Relaxed structures: In0.9375Ga0.0625As/In0.75Al0.25As0.75Sb0.25 on In0.875Al0.125As(001)

Each layer is strained to the substrate's lattice, and an alloy is one quasirandom cell.

Bulk In0.75Al0.25As0.75Sb0.25, strained in its (001) plane (4 Al, 12 As, 12 In and 4 Sb atoms), relaxed in r2SCAN+rVV10:
32
Lattice="8.5334 0 0 0 8.5334 0 0 0 12.2917" pbc="T T T"
Al 4.18 4.25 0.695
Al 4.255 0.02 0.775
In 0.099 4.15 0.771
In 8.521 0.097 0.851
As 2.245 0.029 2.209
As 6.272 0.018 2.238
As 2.271 4.24 2.243
Sb 6.296 4.257 2.272
In 2.201 2.113 3.786
In 2.188 6.424 3.758
In 6.339 2.033 3.915
In 6.355 6.507 3.894
As 0.046 2.117 5.302
As 0.044 6.422 5.316
As 4.216 2.018 5.443
As 4.225 6.509 5.454
In 4.209 4.244 6.845
In 0.068 4.262 6.848
In 0.087 0.011 6.885
Al 4.174 0.019 6.855
As 2.261 0.023 8.361
As 2.156 4.251 8.446
Sb 6.288 0.11 8.451
Sb 6.386 4.159 8.541
In 2.278 6.435 9.901
In 2.191 2.103 9.986
In 6.235 6.424 10.098
Al 6.348 2.109 10.195
As 8.488 2.093 11.441
Sb 0.048 6.42 11.516
As 4.306 2.116 11.642
As 4.19 6.419 11.732

A superlattice of the two layers (6 Al, 43 As, 1 Ga, 41 In and 5 Sb atoms), relaxed in r2SCAN:
96
Lattice="8.5334 0 0 0 8.5334 0 0 0 36.7011" pbc="T T T"
In 0.041 0.002 0.704
In 0.012 4.268 0.666
In 4.267 4.285 0.747
In 4.241 8.517 0.784
As 6.428 4.271 2.237
As 6.428 8.53 2.239
As 2.118 0.009 2.315
As 2.117 4.258 2.263
In 6.412 2.134 3.779
In 2.124 6.386 3.806
In 6.416 6.4 3.778
In 2.128 2.148 3.851
As 4.279 6.396 5.311
As 8.527 6.396 5.334
As 4.3 2.136 5.355
As 8.505 2.137 5.37
In 4.297 4.288 6.881
In 8.505 4.286 6.89
In 4.295 8.511 6.876
In 8.507 8.513 6.883
As 2.134 0.001 8.373
As 2.134 4.265 8.375
As 6.401 4.366 8.474
As 6.402 8.432 8.472
In 2.126 2.132 9.906
In 6.405 2.134 9.905
In 2.126 6.4 9.901
Ga 6.405 6.397 9.906
As 4.366 6.397 11.32
As 4.268 2.135 11.417
As 8.529 2.136 11.447
As 8.43 6.397 11.353
In 4.283 4.292 12.907
In 4.299 8.507 12.896
In 8.493 8.509 12.944
In 8.507 4.291 12.956
As 2.153 4.29 14.449
As 2.153 8.509 14.406
As 6.369 4.269 14.496
As 6.37 8.53 14.504
In 2.175 2.11 15.947
In 6.343 2.138 16.034
In 2.173 6.423 15.991
In 6.344 6.394 16.038
As 0.021 2.123 17.451
As 0.01 6.405 17.462
As 4.226 2.116 17.636
As 4.238 6.418 17.648
Al 4.168 4.268 18.929
In 0.087 4.264 18.963
Al 4.255 8.532 19.006
In 8.52 8.53 18.991
As 2.222 8.52 20.404
As 6.293 8.53 20.431
As 2.249 4.279 20.455
Sb 6.295 4.27 20.482
In 2.172 2.108 21.949
In 2.19 6.427 22.003
In 6.362 2.026 22.096
In 6.353 6.509 22.115
As 0.048 2.113 23.512
As 0.037 6.421 23.543
As 4.21 2.015 23.6
As 4.232 6.509 23.681
Al 4.173 0.035 25.049
In 4.213 4.225 25.043
In 0.082 0.012 25.104
In 0.065 4.256 25.063
As 2.266 0.029 26.562
Sb 6.277 0.119 26.659
As 2.162 4.249 26.652
Sb 6.382 4.154 26.759
In 2.282 6.439 28.103
In 2.194 2.102 28.193
In 6.229 6.43 28.308
Al 6.348 2.105 28.414
As 8.494 2.078 29.647
Sb 0.051 6.434 29.722
As 4.304 2.113 29.858
As 4.186 6.424 29.949
In 0.111 4.146 31.245
Al 4.174 4.248 31.198
Al 4.253 0.023 31.294
In 0.001 0.1 31.374
As 2.262 4.226 32.742
Sb 6.312 4.256 32.74
As 2.254 0.042 32.755
As 6.274 0.026 32.752
In 2.209 2.132 34.343
In 2.18 6.403 34.261
In 6.349 2.057 34.413
In 6.378 6.492 34.374
As 0.03 2.116 35.838
As 0.043 6.421 35.826
As 4.244 6.417 35.906
As 4.256 2.119 35.974
